Relaxed point defects in SmGeO (R-3m)

Each is one defect in a periodic cell, named by the atoms that it adds and removes. Nearby atoms may have rearranged, and its site needn't be the most stable one. Unless it was free, the lattice is the bulk crystal's, which may come from another functional.

One Sm vacancy (Ge16O16Sm15, charge -3), loosely relaxed in r2SCAN:
47
Lattice="-7.8235 -6.7754 0 7.8235 -6.7754 0 1.9559 -5.6461 8.5251" pbc="T T T"
Ge -1.95 -7.904 0.491
Ge 0 -11.263 0.576
Ge -5.844 -7.94 0.587
Ge 1.928 -7.924 0.551
Ge 5.857 -7.929 0.593
Ge -3.911 -4.543 0.564
Ge -0.02 -4.525 0.574
Ge 3.922 -4.519 0.573
Sm -3.886 -9.037 2.777
Sm -0.024 -9.002 2.771
Sm 3.87 -9.049 2.799
Sm -1.975 -5.648 2.791
Sm 1.966 -5.64 2.802
Sm -1.939 -12.444 2.866
Sm 1.916 -12.439 2.864
Sm 7.817 -9.018 2.884
O -0.007 -13.566 3.169
O -1.925 -10.124 3.344
O 1.892 -10.115 3.343
O -3.888 -6.821 3.339
O 2.018 -3.408 3.349
O 5.793 -10.187 3.353
O -0.009 -6.752 3.376
O 3.871 -6.828 3.351
O -2.226 -12.259 5.094
O 2.241 -12.246 5.083
O 7.833 -9.382 5.105
O -3.88 -9.028 5.142
O 0 -8.975 5.148
O 5.875 -12.428 5.163
O 3.895 -9.031 5.155
O 1.968 -5.652 5.164
Sm 3.891 -13.549 5.72
Sm -5.848 -10.153 5.727
Sm -1.938 -10.184 5.72
Sm 1.939 -10.176 5.721
Sm 5.868 -10.157 5.728
Sm 0.006 -6.751 5.735
Sm 3.942 -6.776 5.734
Ge -1.931 -14.67 7.929
Ge 1.929 -14.659 7.899
Ge -0.004 -11.305 7.923
Ge 5.861 -14.675 7.997
Ge -3.926 -11.298 8.024
Ge 3.909 -11.278 8.014
Ge 7.835 -11.299 8.019
Ge 1.956 -7.891 8.016

One O vacancy (Ge16O15Sm16, charge -2, atomic moments summing to 0.9 μB), loosely relaxed in r2SCAN:
47
Lattice="-7.8235 -6.7754 0 7.8235 -6.7754 0 1.9559 -5.6461 8.5251" pbc="T T T"
Ge -1.944 -7.912 0.537
Ge 1.955 -7.923 0.529
Ge -3.897 -4.518 0.544
Ge -0.005 -4.529 0.534
Ge 3.906 -4.512 0.531
Ge 0.002 -11.309 0.567
Ge -5.897 -7.904 0.564
Ge 5.904 -7.902 0.58
Sm -2.016 -12.396 2.814
Sm 2.001 -12.396 2.818
Sm -0.009 -9.077 2.799
Sm 7.823 -9.07 2.83
Sm -3.971 -9.009 2.816
Sm 3.969 -9.01 2.814
Sm -1.939 -5.661 2.795
Sm 1.932 -5.661 2.791
O 5.838 -10.239 3.382
O -1.989 -10.125 3.367
O 1.977 -10.122 3.366
O -3.854 -6.776 3.362
O 0 -6.801 3.369
O 3.84 -6.768 3.364
O 1.969 -3.464 3.37
O 0.011 -15.914 5.192
O -1.983 -12.355 5.153
O 2.005 -12.356 5.151
O 5.881 -12.427 5.167
O -3.872 -9.052 5.167
O 0.001 -8.99 5.157
O 3.881 -9.03 5.178
O 1.966 -5.646 5.167
Sm -0.005 -13.593 5.639
Sm 3.888 -13.561 5.708
Sm -1.926 -10.151 5.715
Sm 1.939 -10.16 5.708
Sm -5.847 -10.149 5.712
Sm 5.859 -10.141 5.716
Sm 0.007 -6.755 5.735
Sm 3.946 -6.787 5.704
Ge 1.948 -14.677 7.949
Ge 5.883 -14.657 7.974
Ge -1.944 -14.646 7.964
Ge -3.907 -11.279 7.992
Ge -0.002 -11.301 7.952
Ge 3.908 -11.287 7.961
Ge 7.826 -11.285 7.99
Ge 1.956 -7.899 7.975

One O vacancy (Ge16O15Sm16, charge -4, atomic moments summing to 0.9 μB), relaxed in r2SCAN:
47
Lattice="-7.8235 -6.7754 0 7.8235 -6.7754 0 1.9559 -5.6461 8.5251" pbc="T T T"
Ge -1.944 -7.924 0.526
Ge 1.958 -7.919 0.532
Ge -0.005 -4.521 0.532
Ge 3.915 -4.52 0.537
Ge -0.01 -11.367 0.613
Ge -5.915 -7.896 0.58
Ge 5.919 -7.883 0.599
Ge -3.904 -4.515 0.552
Sm -1.941 -12.447 2.832
Sm 1.949 -12.398 2.812
Sm -0.007 -9.119 2.806
Sm -3.975 -9.011 2.809
Sm 4.016 -8.986 2.828
Sm 7.805 -9.007 2.846
Sm -1.943 -5.674 2.79
Sm 1.928 -5.651 2.791
O 2.007 -10.099 3.35
O 5.85 -10.273 3.366
O -2.013 -10.078 3.37
O -3.854 -6.786 3.36
O -0.002 -6.798 3.354
O 3.811 -6.737 3.361
O 1.993 -3.459 3.372
O 0.074 -15.954 5.205
O 2.034 -12.394 5.154
O 5.883 -12.431 5.151
O -2.048 -12.304 5.219
O 3.824 -9.067 5.187
O -3.882 -9.036 5.164
O 0.008 -8.952 5.152
O 1.947 -5.648 5.151
Sm -0.049 -13.587 5.639
Sm 3.899 -13.549 5.7
Sm -5.824 -10.168 5.72
Sm 1.908 -10.194 5.686
Sm -1.916 -10.143 5.71
Sm 5.865 -10.07 5.691
Sm 3.982 -6.821 5.68
Sm 0.005 -6.74 5.732
Ge -0.006 -11.302 7.948
Ge 3.911 -11.282 7.943
Ge -1.944 -14.656 7.951
Ge 1.956 -14.701 7.957
Ge 5.885 -14.652 7.969
Ge -3.905 -11.281 7.991
Ge 7.817 -11.288 7.98
Ge 1.951 -7.892 7.968

One O vacancy (Ge16O15Sm16, charge -1, atomic moments summing to 0.5 μB), loosely relaxed in r2SCAN:
47
Lattice="-7.8235 -6.7754 0 7.8235 -6.7754 0 1.9559 -5.6461 8.5251" pbc="T T T"
Ge -1.947 -7.91 0.545
Ge 1.96 -7.915 0.543
Ge -3.892 -4.507 0.536
Ge -0.004 -4.527 0.532
Ge 3.898 -4.527 0.525
Ge 0 -11.322 0.575
Ge -5.894 -7.911 0.578
Ge 5.898 -7.898 0.559
Sm -2.021 -12.43 2.81
Sm 2.05 -12.353 2.785
Sm -0.009 -9.05 2.793
Sm 7.781 -9.101 2.808
Sm -3.925 -9.039 2.797
Sm 3.964 -9.002 2.817
Sm -1.952 -5.675 2.795
Sm 1.928 -5.638 2.796
O 5.852 -10.243 3.367
O -1.969 -10.144 3.368
O 1.959 -10.136 3.368
O -3.899 -6.807 3.371
O -0.006 -6.789 3.368
O 3.833 -6.755 3.365
O 1.972 -3.414 3.378
O 0.088 -15.822 5.144
O 1.943 -12.446 5.1
O 5.876 -12.418 5.167
O -1.958 -12.344 5.155
O -3.902 -9.021 5.167
O 0.01 -9.008 5.156
O 3.877 -9.048 5.179
O 1.963 -5.644 5.167
Sm -0.058 -13.586 5.715
Sm 3.913 -13.544 5.726
Sm -5.834 -10.173 5.73
Sm 1.947 -10.186 5.709
Sm -1.94 -10.138 5.724
Sm 5.879 -10.115 5.708
Sm 0.009 -6.763 5.732
Sm 3.951 -6.793 5.702
Ge -1.95 -14.658 7.981
Ge 1.956 -14.68 7.977
Ge 5.881 -14.651 7.979
Ge -3.902 -11.288 7.995
Ge 0.002 -11.293 7.964
Ge 3.898 -11.289 7.957
Ge 7.823 -11.278 7.981
Ge 1.961 -7.9 7.973

One O vacancy (Ge16O15Sm16, charge -3, atomic moments summing to 1.4 μB), relaxed in r2SCAN:
47
Lattice="-7.8235 -6.7754 0 7.8235 -6.7754 0 1.9559 -5.6461 8.5251" pbc="T T T"
Ge -1.945 -7.918 0.529
Ge 1.958 -7.923 0.528
Ge -3.899 -4.52 0.546
Ge -0.003 -4.524 0.534
Ge 3.909 -4.515 0.536
Ge -0.003 -11.357 0.589
Ge -5.914 -7.89 0.577
Ge 5.915 -7.891 0.589
Sm -1.945 -12.416 2.809
Sm 1.944 -12.407 2.811
Sm -0.01 -9.111 2.808
Sm -3.98 -9.007 2.809
Sm 3.98 -9.001 2.811
Sm 7.825 -9.027 2.821
Sm -1.943 -5.661 2.798
Sm 1.937 -5.659 2.794
O 5.841 -10.236 3.385
O -2.016 -10.099 3.358
O 2.008 -10.094 3.354
O -3.856 -6.776 3.361
O 0.001 -6.798 3.36
O 3.843 -6.766 3.372
O 1.969 -3.458 3.372
O 0.012 -15.896 5.202
O -2.02 -12.372 5.193
O 2.032 -12.378 5.176
O 5.887 -12.429 5.159
O -3.881 -9.054 5.159
O 0.007 -8.974 5.155
O 3.889 -9.036 5.179
O 1.953 -5.641 5.155
Sm -0.004 -13.57 5.654
Sm 3.895 -13.563 5.702
Sm -1.919 -10.168 5.7
Sm 1.93 -10.175 5.689
Sm -5.85 -10.143 5.714
Sm 5.857 -10.131 5.715
Sm 0.006 -6.753 5.735
Sm 3.94 -6.787 5.71
Ge 1.956 -14.698 7.963
Ge 5.882 -14.662 7.962
Ge -1.954 -14.647 7.957
Ge -3.903 -11.278 7.982
Ge -0.001 -11.298 7.95
Ge 3.909 -11.285 7.955
Ge 7.817 -11.29 7.98
Ge 1.955 -7.897 7.97

One interstitial Sm atom (Ge16O16Sm17, charge +3), loosely relaxed in r2SCAN:
49
Lattice="-7.8235 -6.7754 0 7.8235 -6.7754 0 1.9559 -5.6461 8.5251" pbc="T T T"
Ge -5.865 -7.581 0.432
Ge -0.283 -4.679 0.44
Ge 4.202 -4.688 0.445
Ge 0.003 -11.276 0.559
Ge 1.954 -8.003 0.556
Ge -1.899 -7.903 0.564
Ge 5.818 -7.898 0.565
Ge -3.922 -4.499 0.56
Sm 1.961 -3.407 0.871
Sm -1.944 -12.422 2.831
Sm 1.953 -12.382 2.833
Sm 0.013 -9.067 2.808
Sm 3.897 -9.058 2.826
Sm -3.755 -8.937 2.848
Sm -1.983 -5.643 2.83
Sm 7.65 -8.948 2.856
Sm 1.954 -5.861 2.866
O 1.947 -3.403 3.148
O -0.009 -13.536 3.362
O -1.937 -10.17 3.359
O 1.96 -10.167 3.379
O 5.828 -10.172 3.382
O -3.915 -6.75 3.368
O -0.032 -6.82 3.359
O 3.926 -6.826 3.375
O 0.009 -15.819 5.124
O -1.951 -12.415 5.144
O -3.9 -9.027 5.104
O 1.977 -5.63 5.11
O 1.974 -12.404 5.159
O 5.87 -12.411 5.157
O 0.021 -9.041 5.154
O 3.924 -9.032 5.204
Sm -5.858 -10.159 5.631
Sm 3.91 -13.561 5.713
Sm 0.035 -13.538 5.694
Sm -1.934 -10.161 5.695
Sm 1.963 -10.158 5.72
Sm 5.864 -10.177 5.728
Sm -0.028 -6.788 5.69
Sm 3.937 -6.771 5.717
Ge 1.952 -14.687 7.948
Ge -1.807 -14.598 7.902
Ge 3.916 -11.476 7.919
Ge -0.173 -11.372 7.897
Ge 8.008 -11.366 7.882
Ge -3.92 -11.079 7.884
Ge 1.818 -7.807 7.909
Ge 5.874 -14.675 7.96

One interstitial Sm atom (Ge16O16Sm17, charge +2, atomic moments summing to 0.6 μB), loosely relaxed in r2SCAN:
49
Lattice="-7.8235 -6.7754 0 7.8235 -6.7754 0 1.9559 -5.6461 8.5251" pbc="T T T"
Ge -5.907 -7.606 0.419
Ge 4.245 -4.662 0.417
Ge -0.348 -4.587 0.421
Ge 0.016 -11.286 0.556
Ge 1.964 -8.036 0.557
Ge -1.88 -7.905 0.565
Ge 5.792 -7.894 0.562
Ge -3.922 -4.517 0.557
Sm 1.961 -3.419 0.843
Sm -1.948 -12.419 2.82
Sm 1.951 -12.396 2.833
Sm 0.022 -9.069 2.807
Sm 3.889 -9.065 2.837
Sm 7.645 -8.956 2.848
Sm -3.755 -8.941 2.828
Sm 1.964 -5.859 2.826
Sm -1.978 -5.634 2.825
O 1.948 -3.383 3.146
O -0.028 -6.817 3.347
O -0.016 -13.54 3.371
O -1.93 -10.17 3.361
O 1.959 -10.182 3.397
O 5.818 -10.167 3.406
O -3.91 -6.75 3.37
O 3.931 -6.832 3.378
O 0.006 -15.824 5.124
O -1.958 -12.409 5.134
O -3.889 -9.025 5.093
O 1.985 -5.619 5.09
O 1.973 -12.415 5.169
O 5.875 -12.413 5.156
O 0.025 -9.04 5.151
O 3.914 -9.028 5.22
Sm -5.852 -10.16 5.616
Sm 3.918 -13.56 5.723
Sm 0.024 -13.547 5.701
Sm -1.934 -10.16 5.696
Sm 1.962 -10.168 5.749
Sm -0.016 -6.784 5.681
Sm 3.932 -6.766 5.733
Sm 5.86 -10.178 5.759
Ge -1.783 -14.584 7.915
Ge -0.173 -11.382 7.898
Ge 8.024 -11.376 7.879
Ge -3.921 -11.085 7.885
Ge 1.776 -7.768 7.903
Ge 1.96 -14.695 7.955
Ge 5.866 -14.695 7.963
Ge 3.949 -11.475 7.977

One interstitial Ge atom (Ge17O16Sm16, charge +2), loosely relaxed in r2SCAN:
49
Lattice="-7.8235 -6.7754 0 7.8235 -6.7754 0 1.9559 -5.6461 8.5251" pbc="T T T"
Ge -5.837 -7.718 0.504
Ge -0.129 -4.62 0.487
Ge 4.086 -4.609 0.491
Ge 0.026 -11.266 0.579
Ge -1.924 -7.897 0.599
Ge 1.983 -7.926 0.606
Ge 5.888 -7.908 0.59
Ge -3.881 -4.489 0.572
Ge 1.973 -3.39 0.783
Sm -1.903 -12.422 2.839
Sm 1.974 -12.377 2.832
Sm 0.018 -9.015 2.822
Sm 3.93 -9.013 2.823
Sm -1.973 -5.648 2.839
Sm -3.882 -9.012 2.87
Sm 7.816 -9.019 2.874
Sm 1.971 -5.663 2.874
O 0.042 -13.557 3.379
O -1.952 -10.161 3.364
O 5.887 -10.164 3.372
O 1.977 -10.144 3.374
O -3.917 -6.777 3.383
O 0.002 -6.759 3.381
O 3.937 -6.759 3.377
O 1.967 -3.387 3.521
O 0.002 -15.793 5.194
O -1.912 -12.409 5.155
O 1.989 -12.385 5.166
O 5.879 -12.408 5.166
O -3.863 -9.003 5.187
O 0.033 -9.019 5.163
O 3.95 -9.01 5.182
O 1.994 -5.656 5.19
Sm 3.93 -13.553 5.733
Sm 0.056 -13.535 5.721
Sm 5.892 -10.162 5.716
Sm -1.923 -10.146 5.711
Sm 1.984 -10.141 5.707
Sm 0.005 -6.763 5.717
Sm 3.954 -6.756 5.711
Sm -5.841 -10.155 5.763
Ge -1.856 -14.631 7.936
Ge 3.939 -11.382 7.934
Ge -0.109 -11.341 7.923
Ge 7.973 -11.334 7.931
Ge 1.906 -7.866 7.919
Ge 1.974 -14.636 8.001
Ge 5.9 -14.643 7.993
Ge -3.878 -11.142 7.95

One interstitial Ge atom (Ge17O16Sm16, charge -2), relaxed in r2SCAN:
49
Lattice="-7.8235 -6.7754 0 7.8235 -6.7754 0 1.9559 -5.6461 8.5251" pbc="T T T"
Ge 1.607 -3.828 0.098
Ge -3.868 -4.564 0.512
Ge 4.094 -4.531 0.536
Ge 0.052 -11.281 0.563
Ge 1.992 -8.032 0.587
Ge -1.879 -7.924 0.575
Ge -5.858 -7.834 0.569
Ge 5.776 -7.801 0.577
Ge -0.764 -4.143 0.628
Sm -3.931 -9.059 2.75
Sm 1.949 -5.588 2.66
Sm -1.958 -12.421 2.794
Sm 1.968 -12.405 2.82
Sm 0.049 -9.045 2.835
Sm 3.93 -9.027 2.825
Sm 7.805 -9.044 2.775
Sm -1.974 -5.633 2.8
O 0.032 -6.787 3.318
O 0.01 -13.552 3.361
O -1.933 -10.164 3.376
O 1.999 -10.181 3.414
O -3.92 -6.81 3.353
O 3.896 -6.76 3.356
O 1.957 -3.37 3.425
O 5.843 -10.142 3.498
O -1.956 -12.432 5.135
O 5.923 -12.442 5.085
O -3.874 -9.059 5.132
O 3.913 -8.999 5.129
O 1.965 -5.628 5.063
O 0.019 -15.795 5.158
O 1.995 -12.424 5.166
O 0.045 -9.031 5.185
Sm 0.03 -13.558 5.703
Sm 3.95 -13.584 5.687
Sm -5.844 -10.188 5.712
Sm -1.93 -10.173 5.716
Sm 0.029 -6.756 5.67
Sm 3.899 -6.784 5.714
Sm 5.887 -10.167 5.778
Sm 2.042 -10.162 5.908
Ge 4.304 -11.626 7.847
Ge -0.075 -11.406 7.888
Ge 1.832 -7.643 7.93
Ge 1.978 -14.674 7.969
Ge 5.894 -14.684 7.973
Ge -1.925 -14.625 7.99
Ge 7.948 -11.251 7.954
Ge -3.918 -11.234 7.971

One interstitial Ge atom (Ge17O16Sm16, charge -4), loosely relaxed in r2SCAN:
49
Lattice="-7.8235 -6.7754 0 7.8235 -6.7754 0 1.9559 -5.6461 8.5251" pbc="T T T"
Ge -0.054 -7.264 0.098
Ge -5.805 -7.928 0.544
Ge -0.001 -11.387 0.593
Ge 5.822 -7.918 0.56
Ge -3.998 -4.455 0.61
Ge 3.989 -4.503 0.608
Ge 0.002 -4.426 0.562
Ge -2.48 -7.631 0.712
Ge 2.449 -7.644 0.723
Sm 0.017 -8.92 2.633
Sm 1.96 -12.408 2.836
Sm -3.898 -9.008 2.802
Sm 3.891 -8.986 2.825
Sm 7.808 -9.031 2.793
Sm -2.016 -5.658 2.807
Sm 1.963 -5.646 2.752
Sm -1.944 -12.432 2.85
O 1.946 -3.369 3.344
O 0.016 -13.582 3.417
O -1.9 -10.201 3.362
O 1.932 -10.174 3.399
O 5.85 -10.161 3.389
O -0.026 -6.756 3.431
O -3.954 -6.747 3.548
O 3.979 -6.746 3.534
O -0.031 -15.843 5.099
O 1.912 -12.392 5.149
O -3.858 -9.096 5.074
O 0 -9.003 5.099
O 1.969 -5.692 5.1
O -1.907 -12.423 5.237
O 5.854 -12.403 5.198
O 3.891 -9.041 5.18
Sm -5.858 -10.205 5.675
Sm -1.933 -10.159 5.69
Sm 5.867 -10.17 5.721
Sm 0.011 -6.785 5.734
Sm 1.921 -10.172 5.751
Sm 3.918 -6.787 5.798
Sm 0.068 -13.597 5.856
Sm 3.876 -13.583 5.851
Ge 2.14 -15.063 7.697
Ge -1.962 -14.735 7.95
Ge 5.893 -14.691 7.951
Ge -3.922 -11.29 7.99
Ge 7.837 -11.297 7.987
Ge 3.963 -11.154 7.984
Ge -0.08 -11.115 7.991
Ge 1.952 -7.801 7.971

One interstitial Ge atom (Ge17O16Sm16, charge +1, atomic moments summing to 0.5 μB), relaxed in r2SCAN:
49
Lattice="-7.8235 -6.7754 0 7.8235 -6.7754 0 1.9559 -5.6461 8.5251" pbc="T T T"
Ge -0.188 -4.646 0.519
Ge 4.145 -4.627 0.523
Ge 1.969 -3.405 0.531
Ge 0.035 -11.271 0.592
Ge -1.913 -7.889 0.61
Ge 1.98 -7.927 0.601
Ge 5.874 -7.908 0.6
Ge -5.838 -7.677 0.555
Ge -3.883 -4.493 0.582
Sm -1.908 -12.426 2.842
Sm 1.974 -12.376 2.846
Sm -3.91 -9.03 2.827
Sm 0.021 -9.012 2.832
Sm 3.934 -9.008 2.834
Sm 7.843 -9.042 2.842
Sm -1.973 -5.644 2.848
Sm 1.976 -5.625 2.838
O 0.041 -13.568 3.384
O -1.95 -10.157 3.374
O 5.892 -10.161 3.394
O 1.979 -10.138 3.392
O -3.919 -6.782 3.391
O 0.012 -6.753 3.387
O 3.93 -6.754 3.385
O 1.967 -3.389 3.52
O 0.011 -15.796 5.191
O -1.922 -12.412 5.16
O 1.987 -12.385 5.18
O 5.881 -12.406 5.182
O -3.874 -9.007 5.172
O 0.032 -9.015 5.172
O 3.95 -9.005 5.165
O 1.998 -5.65 5.179
Sm 3.931 -13.559 5.731
Sm 0.048 -13.543 5.718
Sm 5.895 -10.152 5.741
Sm -1.932 -10.146 5.706
Sm 1.99 -10.137 5.744
Sm 0.017 -6.755 5.716
Sm 3.943 -6.762 5.729
Sm -5.839 -10.156 5.763
Ge -1.853 -14.623 7.943
Ge 3.942 -11.377 7.926
Ge -0.134 -11.346 7.917
Ge 8.002 -11.338 7.937
Ge 1.899 -7.862 7.929
Ge 1.968 -14.64 8.006
Ge 5.899 -14.645 7.995
Ge -3.874 -11.14 7.954

One interstitial Ge atom (Ge17O16Sm16, charge -1, atomic moments summing to 0.6 μB), relaxed in r2SCAN:
49
Lattice="-7.8235 -6.7754 0 7.8235 -6.7754 0 1.9559 -5.6461 8.5251" pbc="T T T"
Ge 0.06 -11.293 0.543
Ge -3.919 -4.553 0.495
Ge 4.039 -4.551 0.497
Ge -1.126 -3.943 0.536
Ge 1.362 -3.868 0.46
Ge 1.989 -7.964 0.571
Ge -5.804 -7.857 0.559
Ge -1.895 -7.928 0.564
Ge 5.864 -7.881 0.555
Sm -1.909 -12.425 2.759
Sm 1.974 -12.409 2.801
Sm -3.918 -9.059 2.773
Sm 3.962 -9.057 2.816
Sm 7.84 -9.07 2.805
Sm 0.048 -9.031 2.799
Sm -1.967 -5.649 2.793
Sm 2.021 -5.643 2.765
O 0.037 -13.577 3.342
O -1.929 -10.169 3.336
O 0.031 -6.751 3.309
O 3.954 -6.795 3.35
O 2.003 -10.17 3.402
O -3.903 -6.796 3.355
O 5.868 -10.173 3.508
O 1.993 -3.393 3.485
O 5.909 -12.453 5.122
O -1.919 -12.422 5.093
O -3.854 -9.038 5.143
O 0.047 -9.017 5.141
O 2.004 -5.658 5.104
O 0.038 -15.802 5.17
O 1.998 -12.412 5.15
O 3.938 -9.019 5.17
Sm 0.044 -13.56 5.691
Sm 3.946 -13.572 5.696
Sm -5.823 -10.185 5.743
Sm -1.919 -10.17 5.694
Sm 0.035 -6.758 5.676
Sm 3.966 -6.773 5.692
Sm 2.007 -10.153 5.826
Sm 5.914 -10.18 5.765
Ge 1.969 -7.675 7.837
Ge 4.137 -11.469 7.868
Ge -0.118 -11.432 7.85
Ge 1.992 -14.668 7.977
Ge 5.891 -14.669 7.975
Ge -1.899 -14.641 7.988
Ge -3.912 -11.258 7.953
Ge 7.937 -11.263 7.964

One interstitial O atom (Ge16O17Sm16, charge -4), loosely relaxed in r2SCAN:
49
Lattice="-7.8235 -6.7754 0 7.8235 -6.7754 0 1.9559 -5.6461 8.5251" pbc="T T T"
Ge -5.862 -7.881 0.496
Ge -1.938 -7.883 0.533
Ge 1.99 -7.898 0.521
Ge 5.892 -7.908 0.54
Ge -3.878 -4.51 0.527
Ge -0.01 -4.52 0.522
Ge 3.943 -4.499 0.512
Ge 0.033 -11.291 0.562
O 1.974 -3.292 1.567
Sm 1.977 -5.522 2.741
Sm 1.958 -12.577 2.798
Sm -1.986 -12.386 2.77
Sm -4.15 -9.055 2.818
Sm 0.008 -9.019 2.791
Sm 3.942 -9.031 2.784
Sm -1.905 -5.611 2.775
Sm 0.29 -2.3 2.798
O -0.102 -13.468 3.328
O -1.917 -10.161 3.343
O 1.976 -10.117 3.338
O 0.033 -6.775 3.337
O 3.913 -6.778 3.326
O -3.783 -6.728 3.296
O 5.848 -10.174 3.374
O 1.981 -3.615 3.835
O -1.973 -12.4 5.109
O 5.903 -12.424 5.122
O 1.988 -12.272 5.137
O 0.033 -9.006 5.126
O 3.937 -9.002 5.137
O -0.105 -15.816 5.227
O -3.768 -9.045 5.182
O 1.993 -5.795 5.215
Sm 0.106 -13.6 5.629
Sm 3.844 -13.59 5.634
Sm -1.917 -10.173 5.682
Sm 5.882 -10.184 5.698
Sm 1.98 -10.107 5.702
Sm 3.94 -6.76 5.702
Sm 0.044 -6.748 5.702
Sm 1.994 -16.81 5.902
Ge 5.888 -14.657 7.932
Ge -0.007 -11.291 7.896
Ge 3.927 -11.283 7.94
Ge 7.868 -11.295 7.937
Ge -3.874 -11.232 7.941
Ge -1.914 -14.633 7.95
Ge 1.979 -14.629 7.998
Ge 1.951 -7.888 7.96

One interstitial O atom (Ge16O17Sm16, charge -3, atomic moments summing to 0.5 μB), loosely relaxed in r2SCAN:
49
Lattice="-7.8235 -6.7754 0 7.8235 -6.7754 0 1.9559 -5.6461 8.5251" pbc="T T T"
Ge -5.861 -7.891 0.489
Ge -1.942 -7.877 0.526
Ge 1.99 -7.902 0.528
Ge 5.895 -7.911 0.533
Ge -3.876 -4.507 0.519
Ge -0.007 -4.529 0.506
Ge 3.947 -4.509 0.51
Ge 0.029 -11.289 0.561
O 1.973 -3.296 1.568
Sm 1.962 -12.532 2.786
Sm -1.977 -12.394 2.769
Sm -4.136 -9.065 2.786
Sm -0.001 -9.02 2.786
Sm 3.945 -9.026 2.782
Sm -1.906 -5.616 2.773
Sm 1.972 -5.502 2.754
Sm 0.258 -2.308 2.778
O -0.069 -13.494 3.335
O -1.951 -10.158 3.34
O 1.974 -10.148 3.335
O 0.026 -6.774 3.342
O 3.915 -6.776 3.334
O -3.82 -6.723 3.316
O 5.884 -10.166 3.362
O 1.965 -3.56 3.839
O -1.96 -12.403 5.116
O 5.909 -12.413 5.133
O 1.988 -12.336 5.137
O 0.029 -9.02 5.121
O 3.942 -9.016 5.132
O -0.049 -15.786 5.224
O -3.821 -9.009 5.184
O 1.997 -5.76 5.222
Sm 0.053 -13.566 5.651
Sm 3.905 -13.56 5.65
Sm -1.942 -10.159 5.679
Sm 5.903 -10.161 5.695
Sm 1.98 -10.134 5.695
Sm 0.053 -6.763 5.703
Sm 3.936 -6.769 5.706
Sm 1.992 -16.879 5.922
Ge 5.893 -14.656 7.94
Ge -0.01 -11.283 7.891
Ge 3.931 -11.288 7.947
Ge 7.863 -11.301 7.949
Ge -3.867 -11.238 7.947
Ge -1.913 -14.643 7.952
Ge 1.974 -14.629 7.989
Ge 1.95 -7.898 7.95

Sm in place of one Ge atom (Ge15O16Sm17, charge +1), loosely relaxed in r2SCAN:
48
Lattice="-7.8235 -6.7754 0 7.8235 -6.7754 0 1.9559 -5.6461 8.5251" pbc="T T T"
Ge 0.045 -11.235 0.544
Ge 5.869 -7.871 0.549
Ge -3.874 -4.528 0.521
Ge -0.031 -4.512 0.538
Ge 3.877 -4.44 0.524
Ge -5.855 -7.884 0.552
Ge 1.933 -7.901 0.558
Sm -1.939 -8.689 0.751
Sm 2.017 -12.444 2.79
Sm -1.965 -12.337 2.753
Sm 3.933 -8.997 2.774
Sm 7.776 -8.976 2.781
Sm 1.876 -5.662 2.784
Sm -1.947 -5.54 2.81
Sm -4.132 -9.092 2.918
Sm 0.227 -9.096 2.958
O -1.946 -9.928 3.169
O -0.013 -13.478 3.32
O -3.832 -6.83 3.323
O -0.069 -6.844 3.348
O 3.898 -6.716 3.311
O 2.061 -10.236 3.428
O 5.86 -10.119 3.367
O 1.825 -3.431 3.409
O 2.021 -12.453 5.148
O -1.955 -12.299 5.089
O -3.928 -9.101 5.147
O 3.894 -8.999 5.103
O 1.904 -5.654 5.128
O -0.014 -15.74 5.15
O 5.906 -12.372 5.164
O 0.074 -9.07 5.233
Sm 3.98 -13.562 5.689
Sm 0.002 -13.49 5.679
Sm 5.857 -10.114 5.715
Sm -0.009 -6.771 5.749
Sm 3.886 -6.737 5.656
Sm -5.924 -10.177 5.752
Sm 2.032 -10.199 5.806
Sm -1.941 -10.12 5.761
Ge -2.173 -14.67 7.763
Ge 2.181 -14.713 7.767
Ge 5.882 -14.64 8.003
Ge -3.898 -11.278 7.986
Ge 3.907 -11.281 8.011
Ge 7.82 -11.231 8.01
Ge 1.954 -7.856 7.991
Ge 0.011 -11.522 8.147

Sm in place of one Ge atom (Ge15O16Sm17, charge -1), loosely relaxed in r2SCAN:
48
Lattice="-7.8235 -6.7754 0 7.8235 -6.7754 0 1.9559 -5.6461 8.5251" pbc="T T T"
Ge -3.884 -4.559 0.542
Ge -0.033 -4.555 0.541
Ge 3.857 -4.462 0.544
Ge 0.065 -11.244 0.56
Sm -1.943 -8.802 0.626
Ge -5.882 -7.889 0.564
Ge 1.958 -7.895 0.586
Ge 5.862 -7.887 0.566
Sm -1.963 -12.41 2.774
Sm 1.944 -12.4 2.822
Sm 3.915 -9.057 2.788
Sm 7.789 -9.022 2.798
Sm -1.94 -5.719 2.814
Sm 1.945 -5.609 2.81
Sm -3.965 -9.001 2.888
Sm 0.067 -8.999 2.933
O -1.927 -10.143 3.285
O 3.893 -6.762 3.345
O -0.014 -13.524 3.365
O 1.967 -10.181 3.434
O 5.859 -10.171 3.354
O -3.959 -6.738 3.395
O 0.064 -6.738 3.438
O 1.915 -3.374 3.412
O -0.005 -15.788 5.123
O -1.979 -12.379 5.133
O -3.873 -9.059 5.124
O 3.877 -9.045 5.1
O 1.966 -12.423 5.185
O 5.907 -12.41 5.18
O 0.018 -9.016 5.224
O 1.95 -5.615 5.179
Sm -0.014 -13.549 5.741
Sm 3.952 -13.546 5.714
Sm -5.871 -10.145 5.747
Sm 5.854 -10.141 5.706
Sm 3.885 -6.776 5.681
Sm -1.925 -10.17 5.756
Sm 1.967 -10.186 5.792
Sm 0.016 -6.737 5.78
Ge -2.232 -14.707 7.757
Ge 2.241 -14.724 7.759
Ge 5.878 -14.651 8.022
Ge -3.903 -11.291 7.977
Ge 3.908 -11.292 7.992
Ge 7.821 -11.204 8.014
Ge 1.939 -7.873 8.015
Ge -0.004 -11.522 8.092
